Relaxed point defects in Ti3SiC2 (P63/mmc)

Each is one defect in a periodic cell, named by the atoms that it adds and removes. Nearby atoms may have rearranged, and its site needn't be the most stable one. Unless it was free, the lattice is the bulk crystal's, which may come from another functional.

Al in place of one C atom (AlC35Si18Ti54), relaxed in r2SCAN:
108
Lattice="-9.2022 0 0 4.6011 -7.9694 0 0 0 17.6797" pbc="T T T"
Ti -1.538 -7.967 0.008
Ti 1.538 -7.967 0.008
Ti 0 -5.311 0.015
Ti -4.601 -2.661 0.008
Ti -1.532 -2.657 0.015
Ti 1.532 -2.657 0.015
C -3.069 -7.083 1.274
C 0 -7.082 1.286
C 3.069 -7.083 1.274
C -4.601 -4.429 1.274
C -1.536 -4.429 1.284
C 1.536 -4.429 1.284
C -6.136 -1.772 1.286
C -3.066 -1.772 1.286
C 0 -1.769 1.284
Ti -4.601 -6.198 2.374
Ti -1.538 -6.199 2.387
Ti 1.538 -6.199 2.387
Ti -6.132 -3.545 2.387
Ti -3.07 -3.545 2.387
Ti 0 -3.542 2.391
Ti -7.67 -0.881 2.387
Ti -4.601 -0.885 2.381
Ti -1.532 -0.881 2.387
Si -4.601 -7.942 4.411
Si -6.111 -5.326 4.411
Si -3.091 -5.326 4.411
Si 0 -5.315 4.406
Si -7.667 -2.656 4.406
Si -1.535 -2.656 4.406
Si -4.601 -2.642 4.407
Si -6.123 -0.007 4.407
Si -3.08 -0.007 4.407
Ti -1.526 -6.21 6.417
Ti 1.526 -6.21 6.417
Ti -6.129 -3.53 6.417
Ti -3.074 -3.53 6.417
Ti 0 -3.542 6.412
Ti -7.655 -0.886 6.417
Ti -4.601 -0.885 6.442
Ti -1.547 -0.886 6.417
Ti -4.601 -6.198 6.467
C -3.057 -7.09 7.54
C 0 -7.087 7.543
C 3.057 -7.09 7.54
C -4.601 -4.416 7.54
C -1.521 -4.42 7.524
C 1.521 -4.42 7.524
C -6.133 -1.77 7.543
C -3.07 -1.77 7.543
C 0 -1.786 7.524
Ti 0 -5.318 8.826
Ti -2.95 -5.245 8.754
Ti 2.95 -5.245 8.754
Ti -7.664 -2.654 8.826
Ti -4.601 -2.656 8.83
Ti -1.539 -2.654 8.826
Ti 0 -0.136 8.754
Ti -6.134 0 8.83
Ti -3.068 0 8.83
C -1.519 -6.201 10.119
C 1.519 -6.201 10.119
C -6.14 -3.527 10.119
C -3.062 -3.527 10.119
C 0 -3.542 10.112
C -7.658 -0.897 10.119
C -4.601 -0.885 10.092
C -1.544 -0.897 10.119
Al -4.601 -6.198 10.224
Ti 0 -7.081 11.209
Ti -1.537 -4.429 11.211
Ti 1.537 -4.429 11.211
Ti -6.137 -1.772 11.209
Ti -3.065 -1.772 11.209
Ti 0 -1.767 11.211
Ti -2.869 -7.199 11.42
Ti 2.869 -7.199 11.42
Ti -4.601 -4.198 11.42
Si -3.038 -5.296 13.283
Si 3.038 -5.296 13.283
Si 0 -5.242 13.262
Si -1.472 -2.692 13.262
Si 1.472 -2.692 13.262
Si -4.601 -2.447 13.296
Si -5.954 -0.105 13.296
Si -3.248 -0.105 13.296
Si 0 -0.034 13.283
Ti -3.055 -7.091 15.261
Ti 0 -7.077 15.33
Ti 3.055 -7.091 15.261
Ti -4.601 -4.413 15.261
Ti -1.528 -4.424 15.318
Ti 1.528 -4.424 15.318
Ti -6.141 -1.775 15.33
Ti -3.061 -1.775 15.33
Ti 0 -1.778 15.318
C -4.601 -6.198 16.367
C -1.538 -6.198 16.405
C 1.538 -6.198 16.405
C -6.133 -3.546 16.405
C -3.07 -3.546 16.405
C 0 -3.542 16.427
C -7.671 -0.882 16.405
C -4.601 -0.885 16.427
C -1.532 -0.882 16.405
Ti -4.601 -7.962 17.672
Ti -6.128 -5.317 17.672
Ti -3.074 -5.317 17.672
